Relaxed surfaces of Zr2Ta2C3 (C2/m)

Miller indices refer to the conventional cell with roughly a = 11.0 Å, b = 3.3 Å, c = 5.5 Å, beta = 104.3°. A slab's termination, or an adsorbate's site, needn't be the most stable one. Unless it was free, the lattice is the bulk crystal's, which may come from another functional.

A (001) slab (6 C, 4 Ta and 4 Zr atoms), relaxed in r2SCAN:
14
Lattice="3.2566 0 0 1.6283 5.4862 0 0 0 24.1233" pbc="T T F"
Ta 3.257 2.401 7.62
C 1.628 3.707 7.954
Zr 3.257 5.316 8.637
C 3.257 1.385 9.364
Zr 1.628 2.864 10.228
C 3.257 4.488 10.746
Ta 3.257 0.34 11.273
Ta 3.257 3.832 12.85
C 1.628 5.17 13.377
Zr 1.628 1.307 13.895
C 3.257 2.787 14.759
Zr 1.628 4.342 15.486
C 1.628 0.465 16.169
Ta 3.257 1.771 16.503

A (001) slab with CZr2 beyond the crystal's formula (7 C, 4 Ta and 6 Zr atoms), relaxed in r2SCAN:
17
Lattice="3.2566 0 0 1.6283 5.4862 0 0 0 27.2156" pbc="T T F"
Zr 1.628 0.067 7.648
C 3.257 1.408 8.232
Zr 1.628 2.863 9.095
C 3.257 4.53 9.604
Ta 3.257 0.367 10.206
Ta 3.257 3.819 11.71
C 1.628 5.153 12.249
Zr 1.628 1.289 12.856
C 3.257 2.781 13.608
Zr 1.628 4.273 14.359
C 1.628 0.409 14.967
Ta 3.257 1.743 15.506
Ta 3.257 5.196 17.01
C 3.257 1.033 17.612
Zr 1.628 2.699 18.121
C 3.257 4.155 18.984
Zr 3.257 0.009 19.567

A (001) slab with CZr2 beyond the crystal's formula (16 C, 10 Ta and 12 Zr atoms), relaxed in r2SCAN:
38
Lattice="3.2566 0 0 0 10.9724 0 0 0 29.4697" pbc="T T F"
Ta 0 2.498 7.652
C 1.628 3.784 7.956
Zr 1.628 0.007 8.686
Zr 0 5.418 8.74
C 1.628 6.873 9.347
C 0 1.416 9.395
Zr 0 8.281 10.188
Zr 1.628 2.915 10.263
C 1.628 9.979 10.69
C 0 4.541 10.789
Ta 0 0.322 11.276
Ta 1.628 5.868 11.322
Ta 1.628 9.289 12.817
Ta 0 3.831 12.869
C 1.628 5.17 13.394
C 0 10.634 13.352
Zr 1.628 1.276 13.955
Zr 0 6.773 13.997
C 0 2.781 14.735
C 1.628 8.267 14.735
Zr 1.628 4.287 15.515
Zr 0 9.762 15.473
C 1.628 0.393 16.076
C 0 5.901 16.118
Ta 0 1.731 16.601
Ta 1.628 7.246 16.653
Ta 1.628 10.667 18.148
Ta 0 5.24 18.193
C 0 1.022 18.68
C 1.628 6.556 18.78
Zr 1.628 2.647 19.207
Zr 0 8.254 19.282
C 0 4.146 20.075
C 1.628 9.662 20.123
Zr 0 0.145 20.73
Zr 1.628 5.556 20.784
C 1.628 1.779 21.513
Ta 0 3.065 21.817

A (001) slab with Zr2 beyond the crystal's formula (12 C, 8 Ta and 10 Zr atoms), relaxed in r2SCAN:
30
Lattice="3.2566 0 0 0 10.9724 0 0 0 27.2156" pbc="T T F"
Zr 0 5.528 7.687
C 1.628 6.869 8.24
Zr 1.628 2.907 9.243
Zr 0 8.301 9.205
C 1.628 9.992 9.544
C 0 4.489 9.63
Ta 0 0.258 10.122
Ta 1.628 5.856 10.243
Ta 0 3.828 11.736
Ta 1.628 9.257 11.704
C 0 10.645 12.179
C 1.628 5.16 12.306
Zr 1.628 1.274 12.811
Zr 0 6.755 12.88
C 0 2.781 13.608
C 1.628 8.267 13.608
Zr 0 9.78 14.336
Zr 1.628 4.289 14.405
C 1.628 0.402 14.91
C 0 5.89 15.036
Ta 0 1.735 15.48
Ta 1.628 7.278 15.512
Ta 1.628 10.679 16.973
Ta 0 5.305 17.093
C 0 1.073 17.586
C 1.628 6.543 17.671
Zr 1.628 2.656 17.973
Zr 0 8.234 18.011
C 1.628 9.666 18.975
Zr 0 0.034 19.529

A (001) slab with C2Ta2Zr4 beyond the crystal's formula (14 C, 10 Ta and 12 Zr atoms), relaxed in r2SCAN:
36
Lattice="3.2566 0 0 0 10.9724 0 0 0 29.4697" pbc="T T F"
Ta 0 2.505 7.656
C 1.628 3.851 8.004
Zr 0 5.336 8.718
Zr 1.628 10.966 8.672
C 0 1.414 9.382
Zr 1.628 2.904 10.26
Zr 0 8.342 10.329
C 1.628 9.934 10.679
C 0 4.515 10.788
Ta 0 0.318 11.271
Ta 1.628 5.847 11.329
Ta 1.628 9.285 12.82
Ta 0 3.823 12.853
C 1.628 5.179 13.372
C 0 10.643 13.363
Zr 1.628 1.272 13.967
Zr 0 6.767 14.006
C 0 2.781 14.735
C 1.628 8.267 14.735
Zr 1.628 4.291 15.503
Zr 0 9.768 15.464
C 1.628 0.384 16.098
C 0 5.891 16.107
Ta 0 1.74 16.616
Ta 1.628 7.25 16.65
Ta 1.628 10.688 18.141
Ta 0 5.244 18.199
C 0 1.047 18.681
C 1.628 6.6 18.791
Zr 0 8.192 19.141
Zr 1.628 2.658 19.21
C 0 4.148 20.088
Zr 0 0.226 20.752
Zr 1.628 5.569 20.797
C 1.628 1.712 21.466
Ta 0 3.058 21.814

A (001) slab (6 C, 4 Ta and 4 Zr atoms), relaxed in RPBE:
14
Lattice="3.2781 0 0 1.6391 5.5109 0 0 0 24.2042" pbc="T T F"
Ta 3.278 2.398 7.625
C 1.639 3.714 7.954
Zr 3.278 5.322 8.663
C 3.278 1.37 9.386
Zr 1.639 2.858 10.239
C 3.278 4.479 10.778
Ta 3.278 0.316 11.309
Ta 3.278 3.815 12.895
C 1.639 5.162 13.426
Zr 1.639 1.273 13.965
C 3.278 2.761 14.818
Zr 1.639 4.319 15.541
C 1.639 0.417 16.25
Ta 3.278 1.733 16.579

A (001) slab with CO added as an adsorbate (13 C, 1 O, 8 Ta and 8 Zr atoms), relaxed in RPBE with the first 16 atoms held:
30
Lattice="1.6391 5.5109 0 -6.5563 0 0 0 0 24.2042" pbc="T T F"
Ta -3.278 2.398 6.375
Ta 0 2.398 6.375
C -4.917 3.714 6.704
C -1.639 3.714 6.704
Zr -3.278 5.322 7.413
Zr 0 5.322 7.413
C -3.278 1.37 8.136
C 0 1.37 8.136
Zr -4.917 2.858 8.989
Zr -1.639 2.858 8.989
C -3.278 4.479 9.528
C 0 4.479 9.528
Ta -3.278 0.316 10.059
Ta 0 0.316 10.059
Ta -3.278 3.815 11.645
Ta 0 3.815 11.645
C -4.917 5.163 12.176
C -1.635 5.176 12.18
Zr -4.927 1.287 12.678
Zr -1.63 1.282 12.77
C -3.291 2.783 13.566
C 0.002 2.765 13.607
Zr -4.905 4.324 14.307
Zr -1.641 4.362 14.255
C -4.925 0.374 14.875
C -1.615 0.458 15.027
Ta -3.399 1.737 15.376
Ta 0.086 1.723 15.388
C -4.766 2.773 16.479
O 0.681 3.139 17.018
